Relaxed surfaces of SbSnBa2O6 (I4/mmm)

Miller indices refer to the conventional cell with roughly a = 5.9 Å, c = 16.8 Å. A slab's termination, or an adsorbate's site, needn't be the most stable one. Unless it was free, the lattice is the bulk crystal's, which may come from another functional.

A (001) slab (8 Ba, 24 O, 4 Sb and 4 Sn atoms), relaxed in r2SCAN+rVV10 with the first 20 atoms held:
40
Lattice="5.913 0 0 0 5.913 0 0 0 30.3936" pbc="T T F"
Sn 0 0 12.048
O 1.478 1.478 12.065
O 4.435 1.478 12.065
Sn 2.956 2.956 12.082
O 1.478 4.435 12.065
O 4.435 4.435 12.065
O 0 0 14.07
Ba 2.956 0 14.107
Ba 0 2.956 14.107
O 2.956 2.956 14.164
Sb 0 0 16.229
O 1.559 1.559 16.229
O 4.354 1.559 16.229
Sb 2.956 2.956 16.229
O 1.559 4.354 16.229
O 4.354 4.354 16.229
O 2.956 2.956 18.295
O 0 0 18.389
Ba 2.956 0 18.351
Ba 0 2.956 18.351
Sb 2.956 2.956 7.847
Sb 0 0 8.112
O 1.391 1.391 8.097
O 4.522 1.391 8.097
O 1.391 4.522 8.097
O 4.522 4.522 8.097
O 2.956 2.956 9.895
Ba 2.956 0 9.964
Ba 0 2.956 9.964
O 0 0 10.065
Sn 0 0 20.425
O 1.487 1.487 20.38
O 4.426 1.487 20.38
Sn 2.956 2.956 20.418
O 1.487 4.426 20.38
O 4.426 4.426 20.38
Ba 2.956 0 22.288
Ba 0 2.956 22.288
O 0 0 22.44
O 2.956 2.956 22.447

A (101) slab (16 Ba, 48 O, 8 Sb and 8 Sn atoms), relaxed in r2SCAN+rVV10 with the first 26 atoms held:
80
Lattice="5.913 0 0 0 17.6771 0 0 0 26.9447" pbc="T T F"
Sn 0 1.963 12.085
Sn 2.956 10.801 12.085
O 1.397 6.339 12.156
O 4.516 6.339 12.156
O 1.559 15.178 12.156
O 4.354 15.178 12.156
O 0 3.925 12.782
Ba 2.956 3.872 12.763
Ba 0 12.71 12.763
O 2.956 12.764 12.782
O 1.478 1.452 13.472
O 4.435 1.452 13.472
Sb 0 5.872 13.472
O 1.478 10.291 13.472
O 4.435 10.291 13.472
Sb 2.956 14.71 13.472
O 0 7.818 14.163
Ba 2.956 7.872 14.182
Ba 0 16.71 14.182
O 2.956 16.657 14.163
O 1.397 5.404 14.789
O 4.516 5.404 14.789
O 1.559 14.243 14.789
O 4.354 14.243 14.789
Sn 2.956 0.942 14.86
Sn 0 9.781 14.86
Sb 0.153 8.098 7.894
O 4.397 12.237 8.241
O 0.855 3.264 8.267
O 3.253 1.315 8.426
Ba 5.734 0.829 8.565
O 0.341 9.95 8.61
O 4.347 7.811 8.656
Ba 3.079 10.082 8.677
Sn 2.544 2.914 9.208
O 1.084 7.272 9.436
Sn 5.829 11.865 9.484
O 1.48 16.213 9.548
O 4.528 16.2 9.583
Ba 3.042 14.126 9.772
O 2.921 4.782 9.93
Ba 5.699 4.741 9.966
O 0.029 13.765 10.278
O 1.632 11.499 10.513
Sb 2.774 6.79 10.573
O 4.546 2.434 10.684
Sb 0.068 15.745 10.722
O 1.575 2.337 10.878
O 4.585 11.118 10.873
Ba 3.008 0.05 11.274
O 2.816 8.937 11.309
Ba 5.838 8.779 11.464
O 0.024 17.546 11.575
O 2.981 3.036 15.37
Ba 2.882 11.803 15.481
O 5.773 11.645 15.635
Ba 0.051 2.855 15.671
O 4.531 0.568 16.067
O 1.628 9.464 16.071
Sb 3.025 4.837 16.223
O 1.59 0.471 16.261
O 4.589 9.083 16.432
Sb 5.731 13.792 16.371
O 2.985 6.817 16.667
Ba 2.742 15.841 16.979
O 5.878 15.8 17.015
Ba 0.085 6.456 17.172
O 1.571 4.382 17.361
O 4.436 4.369 17.397
Sn 2.873 8.717 17.461
O 4.041 13.31 17.508
Sn 5.501 17.668 17.737
Ba 0.122 10.5 18.268
O 3.297 10.632 18.335
O 1.391 12.771 18.288
Ba 2.778 2.076 18.379
O 0.297 1.59 18.519
O 1.44 8.345 18.704
O 3.812 17.318 18.677
Sb 3.11 12.484 19.051

A (112) slab (12 Ba, 36 O, 6 Sb and 6 Sn atoms), relaxed in r2SCAN+rVV10 with the first 24 atoms held:
60
Lattice="8.3622 0 0 0 9.3199 0 0 0 27.0628" pbc="T T F"
Ba 2.091 2.734 11.637
Ba 6.272 2.734 11.637
O 4.181 7.414 11.647
O 0 7.499 11.689
O 4.181 4.682 12.486
Sn 0 9.306 12.596
O 2.091 9.291 12.589
Sn 4.181 9.275 12.581
O 6.272 9.291 12.589
O 0 4.579 12.691
O 0 1.847 13.531
O 4.181 1.762 13.488
Ba 2.091 6.527 13.541
Ba 6.272 6.527 13.541
Sb 0 3.693 14.457
O 1.976 3.693 14.457
Sb 4.181 3.693 14.457
O 6.386 3.693 14.457
O 0 8.353 14.457
O 4.181 8.353 14.457
Ba 2.091 0.858 15.373
Ba 6.272 0.858 15.373
O 0 5.539 15.384
O 4.181 5.623 15.426
Ba 2.006 4.787 8.245
O 0.01 9.291 8.243
Sn 4.288 1.962 8.828
O 1.858 2.287 8.755
Sn 8.326 1.769 9.001
O 3.981 6.517 9.048
O 6.358 1.919 9.124
O 0.134 6.451 9.12
Ba 6.416 8.252 9.537
Ba 2.002 8.417 9.743
O 4.073 3.811 9.897
O 0.024 3.784 10.053
O 4.105 0.878 10.658
Sb 4.204 5.625 10.729
Sb 8.332 5.582 10.811
O 0.098 0.994 10.878
O 2.048 5.562 10.93
O 6.285 5.648 10.915
O 0.104 2.698 16.185
O 6.269 7.431 16.205
O 2.059 7.575 16.228
Sn 4.193 7.445 16.348
Sn 8.317 7.476 16.321
O 4.083 2.926 16.905
O 4.118 0.095 17.124
O 8.331 0.11 17.167
Ba 2.029 4.743 17.324
Ba 6.317 4.974 17.583
O 6.364 1.836 17.971
Sb 8.341 1.917 17.993
O 0.156 6.592 18.08
O 3.942 6.552 18.128
Sb 4.355 1.639 18.318
O 1.833 1.521 18.4
O 8.307 3.61 18.818
Ba 2.011 8.181 18.867

A (103) slab (24 Ba, 72 O, 12 Sb and 12 Sn atoms), relaxed in r2SCAN+rVV10 with the first 46 atoms held:
120
Lattice="11.8259 0 0 -2.9565 12.1674 0 0 0 27.9434" pbc="T T F"
O 1.478 1.773 11.948
O 4.435 1.773 11.948
O 7.391 1.773 11.948
O 10.348 1.773 11.948
Sb 2.956 7.857 11.948
Sb 8.869 7.857 11.948
Ba 2.956 4.249 12.425
Ba 8.869 4.249 12.425
O 0 4.288 12.466
O 5.913 4.288 12.466
Sn 2.956 0.684 12.947
Sn 8.869 0.684 12.947
O -1.397 6.721 13.015
O 1.397 6.721 13.015
O 4.516 6.721 13.015
O 7.31 6.721 13.015
Ba 0 9.31 13.495
O 2.956 9.336 13.522
Ba 5.913 9.31 13.495
O 8.869 9.336 13.522
Sb 0 5.702 13.972
Sb 5.913 5.702 13.972
O -1.478 11.786 13.972
O 1.478 11.786 13.972
O 4.435 11.786 13.972
O 7.391 11.786 13.972
Ba 0 2.094 14.449
O 2.956 2.068 14.421
Ba 5.913 2.094 14.449
O 8.869 2.068 14.421
O 1.397 4.684 14.928
O 4.516 4.684 14.928
O 7.31 4.684 14.928
O 10.429 4.684 14.928
Sn 2.956 10.72 14.996
Sn 8.869 10.72 14.996
O 0 7.116 15.477
O 5.913 7.116 15.477
Ba 2.956 7.155 15.519
Ba 8.869 7.155 15.519
Sb 2.956 3.547 15.996
Sb 8.869 3.547 15.996
O -1.478 9.631 15.996
O 1.478 9.631 15.996
O 4.435 9.631 15.996
O 7.391 9.631 15.996
O 7.483 6.038 8.151
O 10.337 6.026 8.187
Ba 8.911 8.164 8.188
Sb 8.874 12.057 8.183
Ba 2.93 9.015 8.466
Sn 2.922 4.707 8.731
O -0.099 8.596 8.684
O 6.085 8.632 8.661
Sn 8.899 5.018 9.032
O -1.571 11.047 9.113
O 1.332 11.045 9.148
O 7.427 11.187 9.15
O 4.548 11.039 9.153
O 0.105 1.369 9.402
Ba 3.322 1.294 9.459
Ba 8.517 1.352 9.489
O 2.908 6.58 9.517
O 5.898 1.483 9.557
O 10.218 3.768 10.02
Sb -0.034 9.981 9.976
Sb 5.94 10.001 9.962
O 7.516 3.921 10.082
O 1.477 3.984 10.083
O 4.372 4.052 10.105
Ba 5.871 6.407 10.117
Ba 0.068 6.391 10.177
O 8.895 6.472 10.618
Sn -0.004 2.853 10.888
Sn 5.906 2.927 10.893
O 4.531 8.991 11.042
O -1.504 8.955 11.113
O 1.396 9.02 11.067
O 7.442 8.966 11.098
Ba 2.965 11.527 11.357
O -0.106 11.374 11.482
O 5.996 11.361 11.496
Ba 8.866 11.475 11.584
Ba 0.005 12.149 16.367
O -2.945 12.131 16.561
O 2.962 12.136 16.558
Ba 5.912 12.148 16.561
O 1.415 2.329 16.917
O 4.489 2.317 16.936
O 7.353 2.51 16.99
O 10.378 2.488 16.975
Sn -0.005 8.608 17.027
Sn 5.915 8.552 17.012
Ba 0 4.957 17.458
Ba 5.91 4.952 17.486
O 8.903 4.955 17.518
O 2.871 4.967 17.725
Sb 0.021 1.484 18.048
O 4.414 7.435 17.984
O 7.411 7.407 17.993
O -1.457 7.465 18.007
O 1.469 7.554 18.035
Sb 5.896 1.487 18.059
O 5.92 9.973 18.378
O -0.054 10.102 18.481
Ba 3.364 10.243 18.501
Ba 8.477 10.222 18.501
O 7.282 0.5 18.923
O 10.477 0.483 18.921
Sn 8.901 6.432 18.896
Sn 2.92 6.555 18.939
O 4.392 0.331 18.989
O 1.558 0.397 18.994
O 0.157 2.986 19.257
O 5.723 2.984 19.27
Ba 8.897 2.675 19.572
Ba 2.937 3.104 19.666
Sb -0.004 11.487 19.824
O 8.902 5.295 20.408
O 2.95 5.585 20.563

A (102) slab (40 Ba, 120 O, 20 Sb and 20 Sn atoms), relaxed in r2SCAN+rVV10 with the first 48 atoms held:
200
Lattice="11.8259 0 0 0 20.4296 0 0 0 27.8736" pbc="T T F"
Sb 2.956 1.658 12.731
Sb 8.869 1.658 12.731
Sn 0 6.751 12.722
Sn 5.913 6.751 12.722
Sb 2.956 11.873 12.731
Sb 8.869 11.873 12.731
Sn 0 16.994 12.741
Sn 5.913 16.994 12.741
O 1.478 5.91 13.937
O 4.435 5.91 13.937
O 7.391 5.91 13.937
O 10.348 5.91 13.937
O 0 8.4 13.892
Ba 2.956 8.431 13.914
O 5.913 8.4 13.892
Ba 8.869 8.431 13.914
O 1.559 11.064 13.871
O 4.354 11.064 13.871
O 7.472 11.064 13.871
O 10.267 11.064 13.871
O 2.956 13.557 13.927
O 8.869 13.557 13.927
O 1.478 16.124 13.937
O 4.435 16.124 13.937
O 7.391 16.124 13.937
O 10.348 16.124 13.937
Ba 2.956 18.646 13.914
Ba 8.869 18.646 13.914
O 0 18.692 13.947
O 5.913 18.692 13.947
O 1.397 0.755 14.003
O 4.516 0.755 14.003
O 7.31 0.755 14.003
O 10.429 0.755 14.003
Ba 0 3.388 13.96
O 2.956 3.419 13.982
Ba 5.913 3.388 13.96
O 8.869 3.419 13.982
Ba 0 13.603 13.96
Ba 5.913 13.603 13.96
Sb 0 10.161 15.142
Sb 5.913 10.161 15.142
Sn 2.956 15.255 15.132
Sn 8.869 15.255 15.132
Sb 0 20.376 15.142
Sb 5.913 20.376 15.142
Sn 2.956 5.068 15.152
Sn 8.869 5.068 15.152
Sn 11.797 0.024 8.084
Sn 11.765 10.252 8.078
Sb 8.919 4.955 8.164
Sb 8.904 15.169 8.192
Ba 8.508 1.257 9.101
Ba 3.298 1.709 9.102
O 8.753 6.608 9.104
Ba 5.603 7.123 9.075
Ba 8.521 11.528 9.142
Ba 3.284 11.892 9.126
Ba 5.59 17.323 9.092
O 10.431 4.37 9.244
Ba 0.35 6.656 9.19
O 10.445 9.136 9.184
Ba 0.321 16.838 9.204
O 8.838 16.815 9.155
O 10.464 19.343 9.181
O 11.399 1.645 9.347
O 1.433 3.949 9.324
O 7.636 4.028 9.288
O 2.845 6.868 9.253
O 7.451 9.245 9.291
O 4.392 9.443 9.32
O 1.437 9.593 9.258
O 1.372 14.214 9.311
O 7.576 14.299 9.301
O 10.375 14.494 9.275
O 4.641 14.567 9.349
O 2.826 17.103 9.266
O 7.442 19.411 9.261
O 1.457 19.887 9.339
O 5.94 1.772 9.375
O 4.645 4.31 9.351
O 11.426 11.845 9.407
O 5.95 12.005 9.407
O 4.378 19.674 9.376
Sb 11.808 3.303 10.338
Sb 5.99 3.426 10.337
Sn 8.888 8.348 10.267
Sn 2.914 8.559 10.279
Sn 8.896 18.58 10.287
Sn 2.897 18.779 10.304
Sb 11.805 13.51 10.374
Sb 5.948 13.654 10.364
Ba 2.995 5.121 11.342
Ba 2.98 15.323 11.334
Ba 5.901 10.098 11.387
Ba 5.914 20.318 11.389
O 0.053 5.021 11.517
O 10.316 7.54 11.516
O 4.455 7.582 11.533
O 1.414 7.689 11.543
Ba 11.807 10.105 11.545
O 8.944 10.286 11.531
O 0.012 15.217 11.53
O 10.329 17.753 11.547
O 8.931 20.376 11.519
O 4.368 2.488 11.635
O 7.337 2.531 11.594
O 10.414 2.662 11.623
O 6.056 4.956 11.632
O 7.452 7.555 11.573
O 2.938 10.25 11.607
O 1.418 12.641 11.611
O 7.423 12.741 11.601
O 4.372 12.759 11.584
O 4.458 17.793 11.563
O 7.426 17.767 11.593
O 1.408 17.906 11.562
Ba 11.778 20.339 11.567
O 1.432 2.384 11.66
Ba 8.89 5.099 11.677
O 10.342 12.858 11.665
O 6.059 15.158 11.659
Ba 8.883 15.315 11.667
O 2.957 20.411 11.748
O 11.82 11.845 16.121
Ba 5.926 6.722 16.188
O 7.464 9.157 16.25
O 1.408 9.328 16.241
O 10.298 9.436 16.208
Ba 5.926 16.934 16.199
O 3.104 17.097 16.227
O 7.396 19.392 16.218
O 5.977 1.53 16.342
O 11.814 1.576 16.26
Ba 8.847 1.712 16.318
O 10.297 4.127 16.331
O 1.51 4.244 16.336
O 4.482 4.261 16.299
O 8.93 6.798 16.346
O 3.095 6.861 16.254
O 4.383 9.289 16.277
Ba 8.818 11.908 16.316
O 10.279 14.341 16.305
O 1.504 14.464 16.317
O 4.464 14.483 16.29
O 7.369 14.485 16.318
O 8.886 17.025 16.334
O 1.401 19.493 16.285
O 4.479 19.515 16.269
O 10.277 19.605 16.267
O 7.35 4.278 16.366
O 5.974 11.868 16.359
Ba 2.95 1.725 16.498
Ba 0.046 6.697 16.542
Ba 2.96 11.93 16.472
Ba 0.025 16.924 16.55
Sb 3.036 8.395 17.538
Sb 8.852 8.513 17.535
Sb 2.995 18.593 17.513
Sb 8.85 18.74 17.505
Sn 11.782 3.258 17.595
Sn 5.929 3.474 17.61
Sn 11.766 13.468 17.569
Sn 5.938 13.668 17.587
O 1.692 7.517 18.533
O 10.305 7.869 18.547
O 2.985 10.052 18.493
O 8.442 10.17 18.531
O 10.326 12.36 18.535
O 1.422 12.572 18.494
O 1.68 17.697 18.528
O 2.996 20.247 18.452
O 8.472 20.403 18.483
O 10.305 2.224 18.611
O 1.435 2.379 18.554
O 4.497 2.573 18.585
O 11.722 4.951 18.62
O 7.48 7.434 18.621
O 4.685 7.802 18.587
O 4.486 12.837 18.616
O 11.693 15.143 18.608
O 7.421 17.746 18.602
O 4.624 17.958 18.569
O 10.24 18.025 18.567
Ba 5.582 0.291 18.726
O 7.486 2.679 18.69
Ba 9.223 5.155 18.681
O 7.509 12.905 18.692
O 5.877 15.433 18.719
Ba 9.19 15.411 18.67
Ba 0.319 20.355 18.744
Ba 2.648 4.702 18.8
O 5.775 5.212 18.773
Ba 0.346 10.111 18.775
Ba 5.55 10.564 18.776
Ba 2.641 14.913 18.78
Sb 5.965 6.866 19.707
Sb 5.947 17.078 19.681
Sn 8.811 1.57 19.802
Sn 8.841 11.794 19.792

A (110) slab (24 Ba, 72 O, 12 Sb and 12 Sn atoms), relaxed in r2SCAN+rVV10:
120
Lattice="8.3622 0 0 0 16.6588 0 0 0 28.3433" pbc="T T F"
O 0 12.247 8.027
O 4.181 12.742 8.027
O 0 8.699 8.129
O 4.181 16.289 8.129
Ba 1.963 10.44 8.196
Ba 6.399 10.44 8.196
Ba 2.218 14.548 8.196
Ba 6.144 14.548 8.196
Sb 0 0.179 9.898
Sb 4.181 8.151 9.898
O 4.181 10.447 9.918
O 0 14.542 9.918
Sb 4.181 0.059 10.002
Sb 0 8.271 10.002
Sn 0 12.496 10.045
Sn 4.181 12.492 10.045
O 4.181 2.061 10.123
O 2.091 4.165 10.144
O 6.272 4.165 10.144
O 0 6.268 10.123
O 2.091 12.494 10.062
O 6.272 12.494 10.062
Sn 4.181 4.103 10.176
Sn 0 4.226 10.176
O 1.982 8.394 10.178
O 6.381 8.394 10.178
O 2.199 16.594 10.178
O 6.163 16.594 10.178
O 0 2.213 10.257
O 4.181 6.117 10.257
O 0 10.373 10.262
O 4.181 14.615 10.262
O 0 0.007 11.897
O 4.181 8.323 11.897
O 4.181 0.118 12.134
Ba 2.08 2.097 12.096
Ba 6.283 2.097 12.096
Ba 2.102 6.232 12.096
Ba 6.261 6.232 12.096
O 0 8.212 12.134
Ba 2.116 10.412 12.092
Ba 6.246 10.412 12.092
O 4.181 12.437 12.091
O 0 12.552 12.091
Ba 2.065 14.576 12.092
Ba 6.297 14.576 12.092
O 4.181 4.013 12.185
O 0 4.316 12.185
O 0 2.139 14.144
O 4.181 6.19 14.144
O 0 10.353 14.052
Sn 0 12.466 14.126
O 2.091 12.494 14.144
Sn 4.181 12.522 14.126
O 6.272 12.494 14.144
O 4.181 14.635 14.052
Sb 0 0 14.172
O 2.199 0 14.172
Sb 4.181 0 14.172
O 6.163 0 14.172
Sn 4.181 4.137 14.217
Sn 0 4.192 14.217
O 2.091 4.165 14.2
O 6.272 4.165 14.2
Sb 0 8.329 14.172
O 1.982 8.329 14.172
Sb 4.181 8.329 14.172
O 6.38 8.329 14.172
O 4.181 10.469 14.199
O 0 14.519 14.199
O 4.181 2.024 14.291
O 0 6.306 14.291
O 0 8.447 16.209
Ba 2.102 10.427 16.247
Ba 6.261 10.427 16.247
O 0 12.343 16.159
O 4.181 12.646 16.159
Ba 2.08 14.561 16.247
Ba 6.283 14.561 16.247
O 4.181 16.541 16.209
Ba 2.065 2.083 16.251
Ba 6.297 2.083 16.251
O 0 4.107 16.252
O 4.181 4.222 16.252
Ba 2.116 6.247 16.251
Ba 6.246 6.247 16.251
O 4.181 8.336 16.446
O 0 16.652 16.446
O 4.181 2.044 18.081
O 0 6.286 18.081
O 4.181 10.542 18.086
O 0 14.446 18.086
O 2.199 0.064 18.166
O 6.163 0.064 18.166
O 1.982 8.265 18.166
O 6.381 8.265 18.166
O 0 10.391 18.221
Sn 0 12.433 18.167
O 2.091 12.494 18.199
O 6.272 12.494 18.199
Sn 4.181 12.556 18.167
O 4.181 14.597 18.221
Sn 0 4.163 18.298
O 2.091 4.165 18.281
Sn 4.181 4.167 18.298
O 6.272 4.165 18.281
Sb 0 8.388 18.341
Sb 4.181 16.6 18.341
O 0 2.117 18.425
O 4.181 6.212 18.425
Sb 4.181 8.508 18.445
Sb 0 16.48 18.445
Ba 2.218 2.111 20.147
Ba 6.144 2.111 20.147
Ba 1.963 6.218 20.147
Ba 6.399 6.218 20.147
O 4.181 0.369 20.214
O 0 7.96 20.214
O 4.181 3.917 20.316
O 0 4.412 20.316

A (100) slab (32 Ba, 96 O, 16 Sb and 16 Sn atoms), relaxed in r2SCAN+rVV10:
160
Lattice="11.8259 0 0 0 16.6588 0 0 0 27.6259" pbc="T T F"
Sb 4.992 0 7.751
Sb 4.987 8.329 7.808
O 6.126 1.588 7.933
O 6.126 15.071 7.933
Sn 5.672 4.301 7.959
O 6.082 6.68 7.992
O 6.082 9.979 7.992
Sn 5.672 12.358 7.959
Ba 8.613 1.994 8.286
Ba 8.688 6.327 8.31
Ba 8.688 10.332 8.31
Ba 8.613 14.665 8.286
O 7.353 4.199 9.303
O 10.092 4.193 9.345
O 7.353 12.46 9.303
O 10.092 12.466 9.345
O 10.202 0 9.492
O 10.207 8.329 9.499
O 4.589 4.208 9.648
O 4.589 12.451 9.648
O 1.497 0 9.682
O 4.515 0 9.707
O 7.512 0 9.722
O 1.455 4.17 9.716
O 1.509 8.329 9.681
O 4.525 8.329 9.733
O 7.519 8.329 9.701
O 1.455 12.489 9.716
Ba 0.136 2.133 10.544
Ba 0.136 14.526 10.544
Ba 0.142 6.191 10.571
Ba 0.142 10.467 10.571
Ba 5.892 2.055 10.848
Ba 5.892 14.604 10.848
Sb 2.936 0 10.891
Sn 2.994 4.169 10.886
Sn 8.895 4.164 10.924
Ba 5.909 6.28 10.913
Sb 2.93 8.329 10.911
Ba 5.909 10.379 10.913
Sn 2.994 12.49 10.886
Sn 8.895 12.495 10.924
Sb 8.946 0 10.985
O 8.884 2.042 10.982
O 8.885 6.299 10.997
Sb 8.94 8.329 10.988
O 8.885 10.36 10.997
O 8.884 14.617 10.982
O 3.061 1.98 11.124
O 3.055 6.357 11.139
O 3.055 10.301 11.139
O 3.061 14.679 11.124
O 7.37 4.168 12.285
O 10.418 4.164 12.336
O 7.37 12.491 12.285
O 10.418 12.495 12.336
O 4.529 0 12.439
O 10.4 0 12.374
O 4.467 4.166 12.421
O 4.519 8.329 12.449
O 10.399 8.329 12.373
O 4.467 12.493 12.421
O 1.527 0 12.45
O 7.476 0 12.458
O 1.596 4.167 12.521
O 1.523 8.329 12.454
O 7.464 8.329 12.454
O 1.596 12.492 12.521
Sb 0.058 0 13.787
Sb 5.971 0 13.839
O 0.043 1.991 13.807
O 5.956 1.991 13.819
Ba 3.005 2.127 13.802
Ba 8.918 2.127 13.824
Sn 0.037 4.155 13.789
Sn 5.95 4.155 13.837
Ba 3.004 6.192 13.808
Ba 8.917 6.192 13.818
O 0.042 6.339 13.799
O 5.954 6.339 13.827
Sb 0.05 8.329 13.778
Sb 5.963 8.329 13.848
O 0.042 10.319 13.799
O 5.954 10.319 13.827
Ba 3.004 10.467 13.808
Ba 8.917 10.467 13.818
Sn 0.037 12.504 13.789
Sn 5.95 12.504 13.837
Ba 3.005 14.532 13.802
Ba 8.918 14.532 13.824
O 0.043 14.668 13.807
O 5.956 14.668 13.819
O 7.509 4.167 15.105
O 7.509 12.492 15.105
O 1.563 0 15.167
O 7.44 0 15.176
O 10.442 0 15.186
O 10.379 4.166 15.205
O 1.551 8.329 15.172
O 7.436 8.329 15.172
O 10.431 8.329 15.177
O 10.379 12.493 15.205
O 4.487 0 15.252
O 1.457 4.168 15.341
O 4.505 4.164 15.29
O 4.486 8.329 15.253
O 1.457 12.491 15.341
O 4.505 12.495 15.29
O 8.974 1.98 16.502
O 8.968 6.357 16.487
O 8.968 10.301 16.487
O 8.974 14.679 16.502
Sb 3.033 0 16.641
O 2.971 2.042 16.644
O 2.972 6.299 16.629
Sb 3.027 8.329 16.638
O 2.972 10.36 16.629
O 2.971 14.617 16.644
Sb 8.849 0 16.735
Sn 2.982 4.164 16.702
Sn 8.907 4.169 16.74
Ba 11.821 6.28 16.713
Sb 8.843 8.329 16.715
Ba 11.821 10.379 16.713
Sn 2.982 12.495 16.702
Sn 8.907 12.49 16.74
Ba 11.805 2.055 16.778
Ba 11.805 14.604 16.778
Ba 6.049 2.133 17.082
Ba 6.055 6.191 17.055
Ba 6.055 10.467 17.055
Ba 6.049 14.526 17.082
O 1.599 0 17.904
O 7.41 0 17.944
O 10.428 0 17.919
O 7.368 4.17 17.909
O 1.606 8.329 17.925
O 7.422 8.329 17.945
O 10.437 8.329 17.893
O 7.368 12.489 17.909
O 10.502 4.208 17.978
O 10.502 12.451 17.978
O 4.289 0 18.134
O 4.294 8.329 18.127
O 1.44 4.199 18.323
O 4.179 4.193 18.281
O 1.44 12.46 18.323
O 4.179 12.466 18.281
Ba 2.7 1.994 19.34
Ba 2.775 6.327 19.316
Ba 2.775 10.332 19.316
Ba 2.7 14.665 19.34
O 0.169 6.68 19.634
O 0.169 9.979 19.634
O 0.214 1.588 19.693
Sn 11.585 4.301 19.667
Sn 11.585 12.358 19.667
O 0.214 15.071 19.693
Sb 10.9 8.329 19.818
Sb 10.905 0 19.875
